Relaxed structures: amorphous SiO2/HfO2 with an oxide layer of 50% Ac and 50% Al

Each slab has the added oxide between SiO2 below and HfO2 above. Learned potentials melted, quenched and relaxed it. DFT then relaxed only its middle, for up to 12 steps.

A slab (Ac4Al4Hf24O108Si24), relaxed in r2SCAN:
164
Lattice="10.5 0 0 0 10.5 0 0 0 29" pbc="T T F"
O 6.974 1.133 5.261
O 4.211 0.313 5.442
O 1.548 0.157 5.486
O 9.504 0.503 5.452
O 8.792 3.213 5.451
Si 8.408 1.641 5.85
O 10.424 8.464 5.979
Si 5.689 0.572 6.112
O 9.564 5.928 6.099
Si 0.152 10.073 6.145
Si 2.854 0.858 6.158
O 3.076 2.492 6.233
Si 8.686 4.574 6.396
O 7.142 5.053 6.378
O 6.045 9.573 6.606
Si 9.586 7.378 6.877
O 4.683 4.481 6.995
O 8.088 7.968 6.976
O 5.433 1.809 7.149
Si 4.251 2.934 7.294
Si 5.97 5.375 7.442
O 8.391 1.663 7.485
O 5.741 6.997 7.521
Si 6.633 8.383 7.519
O 2.651 0.529 7.768
O 0.504 2.255 7.823
O 0.215 10.229 7.78
O 9.149 4.119 7.89
Si 9.465 2.589 8.287
Si 1.196 0.878 8.402
O 10.138 7.206 8.41
O 3.826 2.789 8.834
O 6.43 4.784 8.878
O 6.766 9.087 8.961
O 1.907 7.948 9.604
O 5.138 0.573 9.723
O 8.903 2.547 9.823
Si 0.49 7.156 9.772
O 1.2 0.872 9.984
Si 4.566 2.031 10.087
O 0.766 5.549 10.114
Si 5.761 9.629 10.075
O 4.517 8.605 10.203
Si 6.107 4.509 10.42
O 5.941 2.88 10.565
O 4.585 5.006 10.765
Si 3.003 8.353 10.762
O 10.159 7.804 11.018
O 6.86 9.728 11.257
O 3.709 2.022 11.441
Si 9.204 2.48 11.385
O 0.271 3.035 11.413
Si 0.712 4.63 11.442
O 7.122 5.035 11.568
O 3.076 6.991 11.638
O 2.543 9.464 11.772
O 8.941 0.96 11.864
Si 3.543 5.517 11.886
O 2.213 4.576 12.085
Ac 1.685 0.951 12.316
Si 7.871 10.312 12.34
O 10.059 5.215 12.379
O 8.436 3.293 12.589
Si 9.613 7.816 12.558
Si 8.418 5.186 12.719
O 8.336 6.848 12.73
O 8.936 9.265 12.935
Ac 5.271 2.934 13.259
O 4.349 5.487 13.297
O 6.73 0.434 13.375
O 5.233 8.564 13.388
O 0.389 7.608 13.557
O 4.211 0.524 14.131
Al 4.626 7.09 14.092
Si 5.496 9.981 14.083
O 8.311 4.962 14.364
O 2.932 7.478 14.523
O 0.024 2.011 14.617
Si 1.419 8.126 14.731
O 3.413 3.013 14.757
O 1.206 9.75 14.799
Hf 8.676 2.782 14.939
O 6.649 3.185 15.114
O 5.617 6.387 15.417
O 6.078 9.723 15.544
Al 3.58 1.463 15.566
O 8.457 0.915 15.8
Ac 2.354 5.089 15.767
Hf 0.199 0.528 16.061
Hf 7.125 5.151 16.103
O 1.046 7.38 16.122
O 2.076 1.376 16.519
Al 6.832 0.514 16.561
O 5.003 1.323 16.595
O 8.701 3.683 16.705
Ac 5.376 7.986 17.531
O 6.139 4.28 17.624
O 0.771 4.401 17.621
O 3.171 6.36 17.595
O 0.268 9.66 17.624
O 7.406 6.338 17.729
O 10.285 1.768 17.802
O 3.417 3.596 17.814
O 3.207 9.15 17.843
O 7.014 9.782 17.82
O 7.124 1.821 17.976
Hf 1.492 7.851 18.14
Hf 1.633 2.62 18.22
Hf 5.195 2.595 18.16
Al 8.731 2.645 18.296
O 10.211 6.96 18.564
Hf 6.77 5.242 19.332
Hf 10.352 0.002 19.443
Hf 0.127 5.296 19.359
Hf 3.454 5.263 19.355
Hf 7.085 0.169 19.544
O 1.832 1.085 19.453
O 4.992 1.12 19.455
O 8.714 4.108 19.498
O 5.162 6.373 19.465
Hf 3.451 10.226 19.493
O 8.791 1.372 19.692
O 1.856 6.407 19.707
O 1.743 3.823 19.913
O 5.238 3.836 19.899
O 1.591 9.09 19.902
O 5.214 9.156 19.9
O 8.716 9.335 19.93
O 3.456 10.288 21.546
O 6.964 10.288 21.548
O 10.459 10.289 21.547
O 3.452 5.04 21.551
O 6.963 5.038 21.554
O 10.46 5.04 21.554
O 3.454 2.511 21.746
O 6.96 2.51 21.743
O 10.457 2.512 21.749
O 3.458 7.76 21.747
O 6.956 7.758 21.743
O 10.455 7.759 21.747
Hf 1.706 3.627 22.038
Hf 5.207 3.625 22.03
Hf 8.709 3.629 22.036
Hf 1.706 8.874 22.029
Hf 5.208 8.875 22.031
Hf 8.707 8.876 22.029
Hf 3.456 1.036 23.133
Hf 6.959 1.04 23.133
Hf 10.456 1.036 23.134
Hf 3.455 6.288 23.138
Hf 6.957 6.291 23.137
Hf 10.456 6.289 23.14
O 1.708 4.993 23.514
O 5.204 4.993 23.502
O 8.712 4.994 23.512
O 1.709 10.239 23.503
O 5.208 10.243 23.502
O 8.71 10.243 23.504
O 1.706 2.182 23.564
O 5.207 2.184 23.556
O 8.706 2.186 23.563
O 1.705 7.436 23.561
O 5.208 7.436 23.564
O 8.703 7.437 23.561

A slab (Ac4Al4Hf24O108Si24), relaxed in r2SCAN:
164
Lattice="10.5 0 0 0 10.5 0 0 0 29" pbc="T T F"
O 3.003 5.303 5.108
O 2.218 7.992 5.141
O 0.328 6.162 5.341
O 0.389 10.054 5.378
Si 1.937 6.441 5.646
O 3.007 0.001 5.671
O 3.948 2.685 5.662
O 8.006 0.011 5.799
O 5.602 4.932 5.888
O 9.13 8.247 5.867
Si 1.809 9.397 5.904
Si 4.059 4.326 5.954
O 8.254 5.712 6.106
Si 9.542 6.713 6.219
Si 9.46 9.825 6.162
Si 3.913 1.186 6.38
O 5.473 0.71 6.537
Si 6.841 5.403 6.886
Si 6.946 0.243 7.043
O 2.064 6.485 7.271
O 3.537 4.511 7.435
O 1.465 8.93 7.466
O 6.519 6.773 7.709
O 10.076 6.903 7.746
O 9.767 10.467 7.652
O 3.166 1.264 7.826
O 7.048 4.171 7.941
O 6.835 9.361 7.912
O 7.665 1.368 7.994
Si 1.074 7.456 8.107
Si 9.141 1.09 8.668
Si 6.793 7.977 8.768
O 5.465 2.211 8.916
O 10.055 2.446 8.904
Si 3.31 4.689 9.048
Si 4.116 1.356 9.171
Si 6.198 3.626 9.258
O 4.675 10.387 9.432
O 1.901 3.863 9.492
O 5.329 7.94 9.481
O 4.811 4.402 9.696
O 3.171 6.163 9.66
O 1.121 7.544 9.716
Si 0.514 3.14 10.03
O 7.748 7.848 10.049
O 9.062 0.452 10.159
Si 4.668 9.1 10.329
O 3.291 1.798 10.464
O 7.267 3.663 10.489
Si 2.436 7.225 10.623
O 9.969 4.188 10.736
O 3.225 8.646 10.782
O 0.647 1.88 11.104
Si 9.773 1.045 11.513
Si 8.575 3.739 11.496
Si 6.958 7.907 11.506
O 5.828 9.343 11.568
O 6.038 6.723 11.928
Si 3.357 1.607 12.084
O 8.785 2.218 12.092
O 2.416 6.653 12.112
O 4.943 1.191 12.393
O 7.994 8.565 12.483
O 9.992 10.309 12.519
O 10.458 7.643 12.648
O 2.527 0.375 12.678
O 8.391 4.766 12.713
O 3.018 3.041 12.752
Si 9.477 8.823 13.04
Si 5.537 10.33 13.043
Ac 4.623 5.397 13.366
Al 1.266 6.857 13.451
O 4.462 9.367 13.771
O 6.686 0.095 14.112
O 1.454 5.246 14.059
Si 7.76 4.928 14.23
O 6.469 3.916 14.259
Hf 2.038 3.443 14.518
O 7.337 6.426 14.532
Hf 2.645 9.989 14.501
O 1.799 8.14 14.641
O 9.221 8.877 14.619
O 1.919 1.406 15.03
O 3.684 3.844 15.335
O 9.509 1.322 15.434
O 8.743 4.296 15.382
O 4.642 6.569 15.398
Ac 7.166 2.067 15.74
Ac 6.291 8.209 15.693
Al 9.435 10.121 15.728
O 0.018 6.55 16.123
O 3.594 9.78 16.242
O 0.738 3.586 16.286
Al 10.016 4.917 16.424
O 0.598 9.939 16.387
Hf 0.744 1.576 16.68
Hf 1.179 7.932 16.666
O 8.217 9.833 16.988
Ac 4.325 5.064 17.271
O 6.426 3.612 17.697
O 2.409 6.706 17.663
O 5.699 1.071 17.756
O 2.445 1.322 17.861
O 6.524 6.236 17.92
O 9.668 1.404 18.031
O 9.229 5.205 18.055
Hf 4.066 10.289 18.113
O 5.405 8.75 18.286
O 10.411 8.317 18.43
Al 7.528 4.767 18.551
Hf 9.031 9.982 18.769
O 2.661 9.122 19.008
Hf 5.933 2.252 19.343
O 4.189 3.333 19.314
O 0.902 3.424 19.383
Hf 9.537 6.813 19.447
Hf 6.207 7.427 19.491
O 8.059 8.364 19.516
Hf 2.475 2.236 19.636
O 7.837 3.316 19.648
Hf 2.554 7.308 19.57
Hf 9.702 2.46 19.72
O 4.344 6.429 19.89
O 7.972 0.688 19.993
O 4.28 0.826 20
O 0.692 0.901 20.119
O 7.736 5.901 20.054
O 0.841 6.243 20.061
O 2.558 2.004 21.692
O 6.055 2.005 21.688
O 9.556 2.006 21.689
O 2.558 7.252 21.675
O 6.062 7.255 21.674
O 9.565 7.252 21.673
O 2.561 4.722 21.875
O 6.06 4.725 21.867
O 9.56 4.724 21.873
O 2.559 9.977 21.879
O 6.058 9.979 21.883
O 9.561 9.978 21.877
Hf 0.81 0.593 22.171
Hf 4.309 0.594 22.175
Hf 7.81 0.594 22.172
Hf 0.811 5.839 22.155
Hf 4.31 5.841 22.154
Hf 7.81 5.843 22.153
Hf 2.56 3.257 23.273
Hf 6.059 3.26 23.268
Hf 9.558 3.258 23.271
Hf 2.559 8.501 23.263
Hf 6.06 8.503 23.265
Hf 9.562 8.501 23.261
O 0.805 1.959 23.646
O 4.311 1.962 23.649
O 7.807 1.964 23.644
O 0.809 7.203 23.631
O 4.313 7.209 23.626
O 7.812 7.21 23.626
O 0.81 4.402 23.689
O 4.311 4.406 23.689
O 7.807 4.408 23.687
O 0.81 9.646 23.693
O 4.306 9.649 23.698
O 7.813 9.65 23.693

A slab (Ac4Al4Hf24O108Si24), relaxed in r2SCAN:
164
Lattice="10.5 0 0 0 10.5 0 0 0 29" pbc="T T F"
O 7.656 1.917 5.427
O 2.867 2.865 5.392
O 5.545 3.432 5.358
O 0.218 3.483 5.354
O 0.972 0.906 5.49
O 0.403 8.743 5.547
O 8.999 10.304 5.547
O 10.279 6.094 5.664
O 8.203 4.44 5.763
Si 1.363 2.436 5.88
Si 7.058 3.302 5.975
Si 9.795 4.607 6.114
O 2.228 7.192 6.077
Si 0.024 10.211 6.068
Si 4.264 2.882 6.238
Si 7.805 0.562 6.292
Si 0.621 7.326 6.287
O 6.435 10.212 6.288
O 4.045 9.175 6.537
O 4.459 1.349 6.766
Si 3.308 7.849 7.085
Si 5.028 10.358 7.07
O 4.31 6.599 7.375
O 1.403 2.57 7.502
O 6.815 3.069 7.546
O 4.238 3.925 7.495
O 10.083 4.404 7.726
O 0.079 10.281 7.706
O 8.265 0.832 7.837
O 2.075 5.135 7.907
O 0.199 7.421 7.872
Si 3.682 5.298 8.129
Si 1.043 3.939 8.302
O 2.537 8.238 8.474
O 5.268 10.115 8.649
Si 9.358 0.05 8.758
Si 6.874 3.169 9.148
O 8.66 9.081 9.051
Si 1.14 7.817 9.175
O 6.586 4.713 9.631
O 5.933 1.969 9.723
O 3.916 5.415 9.692
O 8.294 2.895 9.911
O 1.018 3.611 9.864
Si 5.673 0.393 10.002
O 0.77 9.098 10.108
O 9.798 0.648 10.183
O 1.209 6.66 10.335
Si 7.899 8.728 10.44
O 7.484 7.159 10.492
O 6.857 9.955 10.634
O 4.458 8.169 10.694
Si 6.975 5.656 10.913
Al 4.219 6.489 10.973
O 4.499 0.308 11.114
Si 10.336 9.909 11.127
Si 0.987 3.39 11.449
Si 8.476 3.187 11.488
O 9.053 8.981 11.599
O 8.122 4.799 11.754
O 5.668 5.872 11.836
Si 4.264 9.309 11.788
O 9.996 2.931 11.928
O 2.089 2.353 11.97
Si 1.435 6.405 11.958
O 1.081 4.81 12.23
O 3.031 6.475 12.269
O 7.5 2.292 12.428
O 2.798 9.471 12.426
O 0.428 10.473 12.49
O 0.423 7.126 12.97
O 5.313 9.134 13.013
Hf 2.25 0.743 13.099
O 7.604 0.01 13.888
Si 7.71 1.632 13.921
Ac 9.899 5.134 14.428
Ac 4.723 6.212 14.351
Ac 9.825 9.014 14.354
O 8.961 2.419 14.543
O 1.198 1.137 14.731
Hf 5.649 10.096 14.703
O 3.716 0.446 14.761
O 6.301 1.805 14.832
O 4.732 3.912 14.984
O 2.49 6.043 15.196
O 8.02 6.903 15.235
O 5.356 8.254 15.429
O 1.67 9.174 15.649
Al 10.316 1.951 15.699
O 0.547 3.586 15.658
Si 5.773 3.049 15.835
Al 2.289 0.282 15.938
O 9.499 0.309 15.944
O 10.401 7.131 16.006
O 7.141 3.793 16.279
Hf 1.792 7.33 16.496
O 6.712 9.959 16.702
Ac 2.698 3.909 16.839
O 4.943 2.437 17.114
Hf 8.477 7.054 17.097
Al 5.678 8.534 17.125
O 4.389 5.758 17.248
O 1.789 1.343 17.269
O 9.642 2.135 17.513
O 4.109 9.216 17.46
Hf 8.385 0.29 17.569
O 9.2 5.279 17.64
O 9.114 8.89 17.739
O 1.502 5.842 17.852
O 6.589 7.257 17.979
Hf 8.135 3.546 18.074
O 1.665 8.344 18.358
O 7.19 1.706 18.497
Hf 0.652 1.763 19.033
O 1.381 3.57 19.04
O 6.566 4.212 19.031
Hf 5.177 5.747 18.981
Hf 5.331 2.261 19.145
Hf 0.201 5.276 19.185
Hf 0.051 9.029 19.241
Hf 3.279 9.279 19.192
O 9.491 0.328 19.457
O 1.58 0.022 19.566
O 4.301 0.532 19.614
O 4.166 3.892 19.567
O 9.781 7.186 19.625
O 9.388 3.751 19.695
O 4.095 7.409 19.678
O 0.235 2.087 21.299
O 5.484 2.086 21.297
O 0.237 5.587 21.3
O 5.487 5.588 21.3
O 0.236 9.086 21.299
O 5.486 9.086 21.3
O 2.957 2.085 21.494
O 8.208 2.084 21.493
O 2.957 5.583 21.494
O 8.208 5.583 21.495
O 2.958 9.082 21.495
O 8.207 9.084 21.495
Hf 4.071 0.334 21.782
Hf 9.321 0.334 21.782
Hf 4.071 3.833 21.782
Hf 9.323 3.833 21.783
Hf 4.072 7.333 21.784
Hf 9.322 7.335 21.783
Hf 1.486 2.082 22.883
Hf 6.735 2.082 22.883
Hf 1.486 5.582 22.885
Hf 6.736 5.582 22.884
Hf 1.486 9.081 22.884
Hf 6.736 9.082 22.883
O 0.19 0.336 23.256
O 2.631 0.332 23.305
O 5.439 0.337 23.256
O 7.881 0.332 23.305
O 0.189 3.836 23.257
O 2.632 3.832 23.308
O 5.44 3.836 23.255
O 7.882 3.832 23.307
O 0.189 7.337 23.259
O 2.63 7.33 23.307
O 5.439 7.336 23.258
O 7.88 7.331 23.307

A slab (Ac4Al4Hf24O108Si24), relaxed in r2SCAN:
164
Lattice="10.5 0 0 0 10.5 0 0 0 29" pbc="T T F"
O 1.528 5.65 5.186
O 10.086 7.745 5.285
O 4.692 8.739 5.327
O 2.846 0.21 5.434
O 2.357 2.89 5.387
O 7.409 8.107 5.373
O 0.362 1.265 5.461
O 3.949 4.829 5.811
O 2.122 8.178 5.806
Si 1.901 1.433 5.949
Si 2.369 4.428 5.941
Si 0.961 7.053 5.867
O 8.904 10.155 5.855
Si 8.849 8.543 6.006
Si 3.306 9.261 6.033
O 8.444 2.309 6.087
O 6.804 4.389 6.099
Si 5.981 8.136 6.137
Si 9.491 1.085 6.306
Si 5.364 5.053 6.58
O 5.612 6.641 6.62
Si 8.04 3.655 6.91
O 9.398 4.539 7.162
O 1.598 4.3 7.396
O 0.579 6.617 7.384
O 6.166 9.104 7.445
O 1.927 1.31 7.582
O 8.875 8.168 7.58
O 3.611 9.394 7.633
O 9.86 1.13 7.894
Si 0.256 5.11 7.9
O 5.057 4.369 8.011
O 7.438 3.297 8.387
Si 4.966 9.235 8.524
Si 0.757 1.27 8.698
Si 8.437 7.755 9.02
Si 6.001 3.663 9.14
O 7.264 6.754 9.058
O 5.091 7.86 9.367
O 1.08 10.394 9.448
O 0.128 5.059 9.487
O 5.125 10.46 9.549
O 0.694 2.517 9.741
O 5.154 2.478 9.875
Si 5.782 6.519 10.109
O 6.37 4.818 10.214
O 9.297 8.383 10.166
Si 0.721 3.945 10.548
O 4.272 5.945 10.528
Si 4.655 1.079 10.643
O 3.018 0.816 10.919
Si 1.764 10.213 10.896
O 2.229 4.317 10.962
O 2.449 8.755 11.105
O 6.609 6.989 11.441
Si 3.392 5.23 11.661
Si 9.844 8.694 11.734
O 10.214 4.028 11.791
O 0.291 10.045 11.754
O 5.439 1.077 12.048
O 0.371 7.518 12.158
Si 1.966 7.849 12.39
O 2.718 6.444 12.524
O 8.462 8.591 12.566
O 4.257 4.367 12.709
Si 6.973 7.879 12.739
Ac 6.793 4.317 12.853
O 5.806 8.924 13.006
Si 9.948 4.159 13.419
Al 5.81 0.115 13.503
O 2.246 8.723 13.702
O 8.915 2.969 13.756
O 9.001 5.458 13.802
O 2.087 1.242 13.897
O 6.874 6.759 13.904
O 0.865 4.277 14.191
O 7.39 0.224 14.315
Al 2.716 10.269 14.435
O 4.445 0.045 14.587
Ac 3.552 2.821 14.599
O 6.063 2.981 14.605
Ac 4.713 7.59 15.524
Hf 8.283 6.509 15.574
O 10.258 7.288 15.565
O 2.328 6.877 15.729
Si 7.713 10.004 15.743
O 7.39 8.421 15.783
Ac 8.015 2.517 15.948
Hf 0.913 5.402 15.888
Al 1.204 8.224 16
O 2.3 9.634 16.044
O 6.418 5.608 16.064
O 9.178 10.456 16.32
O 2.446 4.139 16.429
O 9.46 4.892 16.441
O 6.695 0.396 16.7
O 0.799 8.579 17.736
O 4.475 8.809 17.743
O 4.346 6.21 17.822
O 0.969 0.739 17.924
O 4.17 0.858 17.877
O 8.02 6.478 17.858
Hf 6.242 5.096 18.026
O 1.081 5.818 17.951
O 7.708 3.816 18.131
Hf 2.624 10.022 18.11
Hf 2.899 4.755 18.279
Al 9.246 4.801 18.331
Hf 9.793 9.963 18.296
O 4.793 3.681 18.391
O 7.868 9.33 18.401
Hf 5.966 10.11 18.394
O 10.305 3.427 18.623
Hf 0.874 7.207 19.432
Hf 0.773 2.038 19.478
Hf 4.239 2.044 19.496
O 2.506 3.216 19.464
Hf 4.352 7.452 19.482
Hf 7.898 7.6 19.549
O 2.587 8.51 19.508
O 9.774 8.45 19.718
O 9.584 5.897 19.817
O 6.152 6.036 19.842
O 6.014 8.559 19.792
O 2.64 0.703 19.925
O 9.743 0.7 19.865
O 5.917 0.895 19.876
O 2.701 6.011 19.944
O 0.86 1.917 21.583
O 4.361 1.915 21.585
O 7.863 1.918 21.584
O 0.863 7.165 21.582
O 4.362 7.165 21.58
O 7.861 7.167 21.582
O 0.866 4.639 21.779
O 4.364 4.638 21.779
O 7.864 4.64 21.778
O 0.868 9.89 21.78
O 4.364 9.889 21.78
O 7.864 9.891 21.779
Hf 2.616 0.504 22.07
Hf 6.114 0.504 22.069
Hf 9.616 0.504 22.067
Hf 2.615 5.753 22.066
Hf 6.114 5.754 22.066
Hf 9.615 5.754 22.065
Hf 0.864 3.167 23.167
Hf 4.364 3.168 23.169
Hf 7.864 3.168 23.167
Hf 0.865 8.417 23.166
Hf 4.364 8.416 23.167
Hf 7.863 8.418 23.166
O 2.612 1.876 23.539
O 6.114 1.875 23.539
O 9.614 1.872 23.539
O 2.616 7.125 23.536
O 6.112 7.124 23.537
O 9.613 7.122 23.537
O 2.615 4.317 23.596
O 6.115 4.316 23.593
O 9.614 4.313 23.59
O 2.615 9.566 23.598
O 6.114 9.565 23.595
O 9.615 9.562 23.59

A slab (Ac4Al4Hf24O108Si24), relaxed in r2SCAN:
164
Lattice="10.5 0 0 0 10.5 0 0 0 29" pbc="T T F"
O 2.196 9.582 5.084
O 3.457 1.497 5.224
O 4.907 9.695 5.243
O 2.229 6.995 5.369
O 3.56 4.339 5.467
O 10.252 8.343 5.6
Si 3.481 10.419 5.655
Si 1.383 8.343 5.803
O 7.583 8.795 5.854
Si 2.72 5.62 6.133
Si 3.714 2.834 6.154
Si 6.082 9.27 6.319
O 9.355 0.16 6.44
O 10.402 2.577 6.364
O 1.267 4.969 6.454
Si 9.071 9.065 6.511
O 5.261 2.635 6.674
O 6.335 0.138 7.135
Si 0.986 3.529 7.128
Si 9.438 1.567 7.22
O 5.471 8.047 7.183
O 2.467 2.821 7.25
O 3.37 10.364 7.295
O 7.912 2.169 7.373
O 3.667 6.087 7.38
O 1.453 8.596 7.409
Si 6.341 1.71 7.49
O 9.073 8.654 8.099
Si 4.519 7.212 8.192
Si 2.511 9.425 8.313
O 0.241 3.894 8.501
O 10.253 1.353 8.614
O 9.43 6.233 8.84
O 3.45 8.221 8.903
O 5.832 2.04 8.979
O 5.401 6.545 9.328
Si 9.079 7.695 9.349
O 1.715 10.307 9.413
Si 10.177 4.954 9.578
O 7.606 7.93 9.928
Si 0.499 0.75 9.96
O 10.24 7.947 10.439
Si 5.939 1.702 10.52
O 9.097 4.147 10.514
O 0.956 5.419 10.478
Si 6.361 7.098 10.504
O 5.556 0.132 10.653
O 9.915 10.408 10.887
O 7.495 1.965 10.984
O 1.13 1.825 11.051
O 6.869 5.801 11.234
O 5.127 2.667 11.492
O 5.612 8.111 11.514
Si 8.409 3.195 11.616
O 3.214 4.302 11.588
Si 10.136 8.967 11.676
O 3.343 9.338 11.713
Si 4.914 9.563 11.734
Si 1.828 5.115 11.812
O 9.501 2.263 12.358
Si 0.618 2.42 12.519
Si 4.269 3.528 12.568
O 2.264 6.481 12.59
O 8.821 8.6 12.568
O 0.957 4.012 12.668
O 0.864 9.019 12.656
Al 6.731 5.331 12.842
Al 2.407 8.28 12.755
O 7.631 3.83 12.871
O 5.412 10.203 13.131
Ac 7.758 0.305 13.246
O 5.118 4.76 13.329
O 3.741 2.578 13.732
O 0.881 1.671 13.926
O 7.431 6.352 14.05
Al 8.748 7.542 14.079
O 10.213 6.542 14.243
O 3.199 8.441 14.328
Ac 3.806 0.395 14.864
Ac 3.599 6.23 15.001
O 8.64 1.486 15.08
O 8.369 8.981 15.061
O 10.237 4.061 15.581
Si 10.489 5.722 15.612
O 6.158 0.319 15.668
Hf 10.455 1.993 15.758
Ac 7.453 4.514 15.919
O 1.457 6.127 16.242
O 1.72 1.106 16.41
O 5.554 6.065 16.355
O 9.142 6.218 16.459
Hf 7.785 10.178 16.504
O 9.454 0.646 17.213
O 7.615 8.501 17.925
O 3.487 2.932 17.999
O 7.898 3.041 17.994
O 3.699 7.995 18.034
O 3.583 5.501 18.104
O 0.239 2.513 18.23
O 7.272 5.66 18.248
O 0.234 7.989 18.21
Hf 2.155 1.543 18.29
O 0.186 5.415 18.323
Hf 5.329 6.504 18.306
O 4.149 0.462 18.385
Hf 1.87 6.563 18.414
O 6.936 0.589 18.457
Hf 9.052 6.655 18.475
Al 9.011 1.634 18.64
Si 5.501 0.985 19.158
O 1.898 10.312 19.406
Hf 3.643 4.024 19.625
Hf 3.732 9.173 19.629
Hf 0.231 3.962 19.73
Hf 7.352 4.064 19.653
Hf 0.225 9.237 19.734
Hf 7.355 9.341 19.73
O 9.138 10.494 19.688
O 5.452 4.986 19.754
O 5.528 2.413 19.946
O 1.963 5.143 19.962
O 8.993 5.171 20.027
O 5.571 7.844 19.958
O 2.05 7.853 20.125
O 2.018 2.578 20.166
O 8.995 2.59 20.195
O 8.951 7.923 20.161
O 5.503 10.302 20.287
O 0.262 3.695 21.806
O 3.761 3.694 21.808
O 7.264 3.696 21.807
O 0.262 8.944 21.788
O 3.759 8.943 21.788
O 7.261 8.943 21.79
O 0.264 1.172 21.997
O 3.766 1.17 21.997
O 7.265 1.172 21.998
O 0.262 6.417 21.989
O 3.764 6.418 21.991
O 7.263 6.417 21.99
Hf 2.015 2.286 22.293
Hf 5.514 2.286 22.294
Hf 9.014 2.288 22.293
Hf 2.013 7.535 22.273
Hf 5.514 7.534 22.273
Hf 9.014 7.533 22.273
Hf 0.263 4.953 23.386
Hf 3.763 4.955 23.387
Hf 7.263 4.954 23.387
Hf 0.264 10.197 23.376
Hf 3.764 10.196 23.376
Hf 7.265 10.197 23.377
O 2.014 8.909 23.741
O 5.512 8.909 23.74
O 9.016 8.907 23.741
O 2.015 0.847 23.812
O 5.516 0.847 23.815
O 9.014 0.846 23.815
O 2.011 3.662 23.762
O 5.513 3.662 23.761
O 9.012 3.662 23.762
O 2.012 6.103 23.806
O 5.513 6.104 23.808
O 9.013 6.103 23.808

A slab (Ac4Al4Hf24O108Si24), relaxed in r2SCAN:
164
Lattice="10.5 0 0 0 10.5 0 0 0 29" pbc="T T F"
O 2.8 1.732 5.069
O 3.78 4.45 5.162
O 2.109 9.531 5.302
O 5.702 6.305 5.417
O 2.849 6.98 5.494
Si 4.111 5.93 5.813
Si 3.501 2.99 5.851
O 8.087 7.658 5.888
Si 2.239 0.499 6
Si 1.842 8.138 6.143
O 0.204 7.961 6.2
O 4.866 2.257 6.341
O 8.111 5.045 6.29
Si 7.133 6.383 6.29
O 0.777 1.049 6.427
O 9.102 10.183 6.405
O 8.94 2.442 6.715
Si 9.228 8.556 6.657
Si 9.775 1.052 7.014
O 2.535 3.349 7.116
O 3.264 0.193 7.281
Si 8.142 3.76 7.315
O 4.159 5.885 7.437
O 6.579 3.515 7.593
O 2.259 8.384 7.712
Si 5.511 2.351 7.816
O 6.653 6.576 7.832
O 4.837 8.443 7.846
O 8.918 8.432 8.248
Si 3.508 9.333 8.175
Si 5.133 6.892 8.28
O 6.283 1.079 8.461
O 9.939 0.973 8.634
Si 2.794 3.078 8.685
O 8.663 4.085 8.826
O 4.367 2.756 8.885
O 1.924 1.778 9.08
O 2.429 4.294 9.677
O 3.581 9.726 9.73
Si 0.542 1.345 9.769
O 4.847 6.564 9.827
Si 8.497 8.773 9.779
Si 6.852 0.963 9.977
O 7.894 10.258 9.974
Si 7.876 3.892 10.247
O 6.409 4.563 10.438
O 7.327 7.797 10.357
O 7.597 2.309 10.457
O 0.014 2.641 10.558
O 0.813 0.145 10.802
O 9.723 8.666 10.817
O 5.557 0.675 10.878
Si 5.304 5.583 11.033
Si 4.418 10.051 11.086
Si 2.612 4.155 11.289
O 8.916 4.51 11.357
O 5.136 8.718 11.628
O 2.943 2.64 11.722
Si 10.283 3.703 11.735
O 3.937 5.011 11.716
Si 6.553 7.951 11.794
Si 0.109 9.579 11.83
O 1.157 4.575 11.931
O 3.432 0.081 12.228
O 6.082 6.42 12.207
O 9.638 0.198 12.799
Si 3.055 1.5 12.895
O 7.44 8.561 12.947
O 0.881 8.754 12.901
O 9.884 2.88 13.066
O 1.522 1.346 13.416
Si 10.421 1.451 13.608
O 6.934 0.776 13.684
Al 8.061 9.983 13.808
O 4.165 1.958 13.966
Al 5.916 1.817 14.594
O 6.108 3.562 14.903
Ac 7.531 5.466 15.108
O 10.165 1.391 15.188
O 1.003 4.034 15.237
O 8.809 9.329 15.172
Ac 0.57 8.796 15.403
O 2.743 9.596 15.502
Ac 3.785 3.994 15.764
Ac 4.816 9.151 15.757
Al 0.724 2.519 16.025
O 5.75 0.993 16.138
Al 0.734 5.455 16.142
O 2.259 6.308 16.146
O 9.711 6.307 16.05
O 5.773 6.516 16.066
O 2.339 1.993 16.287
O 0.126 2.711 17.657
O 7.648 5.199 17.794
O 0.656 0.113 17.933
O 4.284 2.543 17.875
O 7.696 2.487 17.89
O 0.705 5.231 17.934
O 7.655 7.704 17.909
O 0.657 7.791 17.896
O 4.175 7.773 17.874
O 4.123 5.191 17.956
O 4.206 10.432 17.958
O 7.703 10.474 18.02
Hf 2.59 1.187 18.087
Hf 6.004 1.295 18.146
Hf 5.92 6.535 18.157
Hf 2.461 6.591 18.243
Hf 9.363 6.609 18.218
Hf 9.316 1.266 18.354
O 2.302 2.735 19.41
Hf 0.59 3.862 19.45
Hf 7.636 3.879 19.423
Hf 4.172 3.851 19.483
Hf 4.181 9.12 19.518
Hf 7.64 9.099 19.478
Hf 0.684 9.186 19.456
O 5.936 2.753 19.702
O 2.415 8.02 19.704
O 5.902 7.977 19.678
O 9.426 8.028 19.691
O 9.385 2.707 19.818
O 9.389 5.284 19.831
O 2.43 0.025 19.901
O 5.901 0.022 19.896
O 9.442 0.021 19.947
O 2.389 5.261 19.902
O 5.92 5.266 19.852
O 0.657 4.129 21.583
O 4.158 4.128 21.579
O 7.658 4.127 21.581
O 0.657 9.378 21.579
O 4.158 9.376 21.58
O 7.657 9.377 21.581
O 0.658 1.405 21.776
O 4.158 1.404 21.775
O 7.659 1.405 21.777
O 0.659 6.656 21.773
O 4.158 6.655 21.777
O 7.659 6.654 21.777
Hf 2.407 0.292 22.062
Hf 5.908 0.291 22.064
Hf 9.407 0.293 22.064
Hf 2.407 5.542 22.065
Hf 5.908 5.542 22.065
Hf 9.409 5.542 22.064
Hf 0.658 2.878 23.165
Hf 4.158 2.878 23.163
Hf 7.658 2.879 23.165
Hf 0.658 8.127 23.163
Hf 4.159 8.128 23.164
Hf 7.66 8.127 23.164
O 2.411 4.172 23.537
O 5.904 4.173 23.538
O 9.405 4.174 23.539
O 2.406 9.422 23.535
O 5.907 9.422 23.537
O 9.407 9.422 23.537
O 2.407 1.731 23.587
O 5.908 1.732 23.589
O 9.409 1.733 23.589
O 2.407 6.982 23.589
O 5.909 6.982 23.589
O 9.411 6.981 23.589
